Relaxed surfaces of TiNbGa (P63/mmc)

Miller indices refer to the conventional cell with roughly a = 4.6 Å, c = 5.4 Å. A slab's termination, or an adsorbate's site, needn't be the most stable one. Unless it was free, the lattice is the bulk crystal's, which may come from another functional.

A (11-20) slab with Cl added as an adsorbate (ClGa8Nb8Ti8), relaxed in RPBE with the first 12 atoms held:
25
Lattice="5.4732 0 0 0 7.9998 0 0 0 21.708" pbc="T T F"
Ga 1.368 2.548 5.973
Ga 4.105 5.452 5.973
Ti 4.105 2.731 6.223
Ti 1.368 5.268 6.223
Nb 0 0 6.285
Nb 2.737 0 6.285
Ti 1.368 1.349 8.431
Nb 0 4 8.389
Nb 2.737 4 8.389
Ti 4.105 6.65 8.431
Ga 4.105 1.333 8.474
Ga 1.368 6.667 8.474
Ga 1.369 2.663 10.729
Ti 1.368 5.335 10.74
Ti 4.106 2.671 10.765
Ga 4.105 5.348 10.786
Nb 0.002 7.997 10.804
Nb 2.735 7.998 10.804
Ti 1.367 1.318 12.993
Nb 0.053 3.937 12.972
Nb 2.681 3.936 12.97
Ga 1.366 6.627 13.067
Ti 4.102 6.72 13.104
Ga 4.104 1.415 13.185
Cl 4.1 4.956 14.918
